Relaxed crystal structures

Nb2V2N5 (C2/m), relaxed in r2SCAN:
{"group": "I2/m", "cell": {"a": 6.687, "b": 4.16, "c": 6.768, "beta": 91.18}, "sites": [["Nb", "4i", 0.1935, 0, 0.3883], ["V", "4i", 0.3969, 0, 0.7588], ["N", "4i", 0.3217, 0, 0.0983], ["N", "4i", 0.106, 0, 0.697], ["N", "2b", 0, 0.5, 0]]}

Nb5As4 (I4/m), relaxed in PBE:
{"group": "I4/m", "cell": {"a": 9.944, "c": 3.449}, "sites": [["Nb", "2a", 0, 0, 0], ["Nb", "8h", 0.3052, 0.3696, 0], ["As", "8h", 0.0536, 0.2821, 0]]}

Ta3Nb2Sb4 (Cm), relaxed in PBE:
{"group": "Im", "cell": {"a": 10.384, "b": 3.568, "c": 10.383, "beta": 89.99}, "sites": [["Ta", "2a", 0, 0, 0], ["Ta", "2a", 0.3138, 0, 0.372], ["Ta", "2a", 0.6269, 0, 0.3129], ["Nb", "2a", 0.6888, 0, 0.6275], ["Nb", "2a", 0.3716, 0, 0.6879], ["Sb", "2a", 0.0536, 0, 0.2938], ["Sb", "2a", 0.7053, 0, 0.0529], ["Sb", "2a", 0.9476, 0, 0.704], ["Sb", "2a", 0.2948, 0, 0.9468]]}

Ta3Nb2As4 (Cm), relaxed in r2SCAN:
{"group": "Im", "cell": {"a": 9.865, "b": 3.458, "c": 9.859, "beta": 90}, "sites": [["Ta", "2a", 0, 0, 0], ["Ta", "2a", 0.3057, 0, 0.368], ["Ta", "2a", 0.6309, 0, 0.3043], ["Nb", "2a", 0.6951, 0, 0.6304], ["Nb", "2a", 0.3687, 0, 0.694], ["As", "2a", 0.0538, 0, 0.2809], ["As", "2a", 0.7183, 0, 0.0518], ["As", "2a", 0.9476, 0, 0.7181], ["As", "2a", 0.2802, 0, 0.9456]]}

TiNb3WSb4 (Cm), relaxed in PBE:
{"group": "Im", "cell": {"a": 10.265, "b": 3.556, "c": 10.395, "beta": 90.07}, "sites": [["Nb", "2a", 0, 0, 0], ["W", "2a", 0.3199, 0, 0.3842], ["Nb", "2a", 0.6301, 0, 0.3129], ["Ti", "2a", 0.691, 0, 0.6284], ["Nb", "2a", 0.3744, 0, 0.6915], ["Sb", "2a", 0.0608, 0, 0.2904], ["Sb", "2a", 0.7043, 0, 0.0534], ["Sb", "2a", 0.942, 0, 0.7105], ["Sb", "2a", 0.2938, 0, 0.951]]}

Ta3Nb2Sn2Te2 (Cm), relaxed in PBE:
{"group": "Im", "cell": {"a": 10.48, "b": 3.558, "c": 10.359, "beta": 90.21}, "sites": [["Ta", "2a", 0, 0, 0], ["Ta", "2a", 0.3178, 0, 0.3698], ["Ta", "2a", 0.6269, 0, 0.3168], ["Nb", "2a", 0.6886, 0, 0.6295], ["Nb", "2a", 0.3797, 0, 0.6897], ["Te", "2a", 0.0587, 0, 0.2972], ["Sn", "2a", 0.706, 0, 0.0558], ["Sn", "2a", 0.9516, 0, 0.6971], ["Te", "2a", 0.2912, 0, 0.9471]]}

HfNb4Sb3Te (Cm), relaxed in r2SCAN:
{"group": "Im", "cell": {"a": 10.287, "b": 3.648, "c": 10.64, "beta": 89.45}, "sites": [["Nb", "2a", 0, 0, 0], ["Hf", "2a", 0.3056, 0, 0.3752], ["Nb", "2a", 0.6274, 0, 0.3114], ["Nb", "2a", 0.682, 0, 0.6134], ["Nb", "2a", 0.3637, 0, 0.6869], ["Sb", "2a", 0.0494, 0, 0.2796], ["Sb", "2a", 0.7043, 0, 0.0569], ["Te", "2a", 0.9441, 0, 0.7149], ["Sb", "2a", 0.2932, 0, 0.9414]]}
